Relaxed structures from a DFT study of interstitial Mn in Si (Fd-3m)

They can include metastable forms and reference structures, such as a clean host or a free molecule. Learned potentials proposed many of the starting structures, and made any amorphous part.

A periodic cell (MnSi216, net moment 3 μB), relaxed in HSE06:
217
Lattice="16.3327 0 0 0 0 16.3327 0 -16.3327 0" pbc="T T T"
Si 0.669 -15.654 0.681
Si 6.124 -15.652 0.679
Si 11.524 -15.607 0.685
Si 3.401 -12.932 0.681
Si 8.845 -12.929 0.672
Si 14.3 -12.922 0.689
Si 0.683 -10.204 0.681
Si 6.127 -10.211 0.679
Si 11.569 -10.208 0.679
Si 3.41 -7.494 0.68
Si 8.849 -7.485 0.681
Si 14.291 -7.485 0.68
Si 0.7 -4.783 0.674
Si 6.121 -4.766 0.681
Si 11.57 -4.753 0.681
Si 8.838 -2.05 0.688
Si 3.401 -2.042 0.68
Si 14.369 -2.12 0.758
Si 4.764 -14.292 2.041
Si 15.653 -14.288 2.042
Si 2.042 -11.569 2.041
Si 7.488 -11.571 2.042
Si 12.933 -11.564 2.042
Si 4.769 -8.852 2.043
Si 10.209 -8.847 2.041
Si 15.653 -8.845 2.042
Si 2.053 -6.137 2.044
Si 7.485 -6.125 2.041
Si 12.928 -6.124 2.037
Si 4.762 -3.404 2.042
Si 10.205 -3.404 2.042
Si 2.041 -0.679 2.037
Si 7.48 -0.684 2.042
Si 12.948 -0.699 2.028
Si 10.189 -14.272 2.069
Si 15.709 -3.46 2.098
Si 3.401 -15.653 3.401
Si 8.84 -15.663 3.41
Si 14.292 -15.654 3.391
Si 0.681 -12.929 3.403
Si 6.125 -12.932 3.402
Si 11.579 -12.923 3.41
Si 3.404 -10.21 3.402
Si 8.848 -10.209 3.402
Si 14.292 -10.204 3.405
Si 0.682 -7.489 3.404
Si 6.126 -7.487 3.402
Si 11.569 -7.484 3.401
Si 3.406 -4.766 3.404
Si 8.846 -4.765 3.403
Si 14.285 -4.783 3.421
Si 0.7 -2.036 3.421
Si 6.121 -2.043 3.404
Si 11.57 -2.043 3.391
Si 2.041 -14.291 4.763
Si 7.484 -14.292 4.766
Si 12.935 -14.296 4.762
Si 4.764 -11.571 4.764
Si 10.208 -11.567 4.766
Si 15.652 -11.569 4.763
Si 2.043 -8.85 4.765
Si 7.487 -8.848 4.764
Si 12.93 -8.845 4.763
Si 4.766 -6.127 4.765
Si 10.208 -6.125 4.763
Si 15.655 -6.137 4.775
Si 2.053 -3.406 4.775
Si 7.486 -3.403 4.763
Si 12.928 -3.399 4.762
Si 4.761 -0.681 4.763
Si 10.213 -0.685 4.762
Si 15.648 -0.679 4.762
Si 0.68 -15.653 6.123
Si 6.122 -15.654 6.124
Si 11.57 -15.654 6.123
Si 3.402 -12.932 6.124
Si 8.847 -12.931 6.124
Si 14.292 -12.932 6.123
Si 0.681 -10.21 6.125
Si 6.125 -10.209 6.124
Si 11.57 -10.206 6.124
Si 3.403 -7.487 6.125
Si 8.848 -7.486 6.124
Si 14.291 -7.493 6.132
Si 0.682 -4.766 6.127
Si 6.127 -4.764 6.125
Si 11.569 -4.763 6.122
Si 3.41 -2.042 6.132
Si 8.849 -2.043 6.123
Si 14.291 -2.042 6.123
Si 4.763 -14.292 7.485
Si 10.208 -14.292 7.483
Si 15.652 -14.292 7.485
Si 2.042 -11.571 7.486
Si 7.486 -11.569 7.485
Si 12.931 -11.568 7.482
Si 15.654 -8.852 7.49
Si 4.764 -8.848 7.486
Si 10.208 -8.847 7.485
Si 2.043 -6.127 7.488
Si 7.487 -6.125 7.486
Si 12.93 -6.125 7.483
Si 4.769 -3.404 7.49
Si 10.209 -3.403 7.485
Si 15.653 -3.404 7.484
Si 2.042 -0.681 7.483
Si 7.485 -0.682 7.482
Si 12.93 -0.681 7.484
Si 3.402 -15.654 8.844
Si 8.843 -15.652 8.842
Si 14.29 -15.652 8.846
Si 0.68 -12.932 8.847
Si 6.124 -12.93 8.845
Si 11.568 -12.927 8.842
Si 3.402 -10.209 8.847
Si 8.847 -10.207 8.845
Si 14.29 -10.211 8.849
Si 0.681 -7.487 8.848
Si 6.125 -7.486 8.847
Si 11.57 -7.486 8.844
Si 3.404 -4.764 8.848
Si 8.848 -4.764 8.847
Si 14.292 -4.766 8.843
Si 0.683 -2.043 8.843
Si 6.127 -2.041 8.849
Si 11.569 -2.041 8.846
Si 2.044 -14.292 10.205
Si 7.484 -14.291 10.205
Si 12.926 -14.289 10.203
Si 4.764 -11.569 10.207
Si 10.208 -11.567 10.205
Si 15.653 -11.571 10.209
Si 2.042 -8.848 10.209
Si 7.486 -8.847 10.207
Si 12.931 -8.844 10.207
Si 4.764 -6.125 10.209
Si 10.208 -6.128 10.205
Si 15.652 -6.125 10.207
Si 2.042 -3.403 10.207
Si 7.488 -3.403 10.209
Si 12.933 -3.404 10.202
Si 4.761 -0.682 10.207
Si 10.205 -0.677 10.203
Si 15.653 -0.684 10.202
Si 0.688 -15.663 11.561
Si 6.12 -15.652 11.565
Si 11.558 -15.641 11.56
Si 3.403 -12.931 11.569
Si 8.842 -12.926 11.564
Si 14.283 -12.929 11.567
Si 0.68 -10.209 11.57
Si 6.124 -10.207 11.568
Si 11.568 -10.203 11.565
Si 3.402 -7.486 11.57
Si 8.847 -7.486 11.569
Si 14.292 -7.485 11.57
Si 0.681 -4.765 11.567
Si 6.125 -4.764 11.57
Si 11.579 -4.772 11.561
Si 14.299 -2.05 11.56
Si 3.401 -2.043 11.57
Si 8.845 -2.034 11.567
Si 4.762 -14.292 12.93
Si 10.201 -14.284 12.922
Si 15.68 -14.272 12.91
Si 2.044 -11.567 12.93
Si 7.484 -11.567 12.93
Si 12.926 -11.564 12.927
Si 4.763 -8.847 12.93
Si 10.208 -8.845 12.93
Si 15.653 -8.847 12.931
Si 2.041 -6.125 12.929
Si 7.483 -6.128 12.93
Si 12.934 -6.124 12.935
Si 4.764 -3.403 12.931
Si 10.188 -3.431 12.91
Si 15.653 -3.404 12.926
Si 2.04 -0.685 12.935
Si 7.481 -0.677 12.927
Si 12.929 -0.681 12.877
Si 14.297 -15.607 14.245
Si 11.523 -2.048 14.245
Si 3.401 -15.653 14.292
Si 8.838 -15.641 14.279
Si 0.689 -12.923 14.301
Si 6.12 -12.927 14.29
Si 11.557 -12.921 14.279
Si 3.402 -10.206 14.292
Si 8.843 -10.203 14.29
Si 14.29 -10.208 14.291
Si 0.68 -7.484 14.291
Si 6.122 -7.486 14.292
Si 11.57 -7.485 14.292
Si 3.401 -4.763 14.291
Si 8.84 -4.772 14.301
Si 14.292 -4.752 14.292
Si 0.669 -2.043 14.292
Si 6.124 -2.041 14.291
Si 7.481 -14.289 15.648
Si 10.205 -11.564 15.648
Si 15.648 -6.124 15.65
Si 2.04 -3.399 15.649
Si 2.04 -14.296 15.656
Si 12.93 -14.238 15.651
Si 4.761 -11.568 15.652
Si 15.653 -11.564 15.655
Si 2.042 -8.845 15.652
Si 7.485 -8.844 15.652
Si 12.93 -8.846 15.652
Si 4.761 -6.125 15.652
Si 10.213 -6.124 15.656
Si 7.48 -3.404 15.654
Si 12.948 -3.389 15.669
Si 4.763 -0.681 15.652
Si 10.154 -0.681 15.651
Mn 12.937 -0.687 15.659
Si 15.639 -0.699 15.67
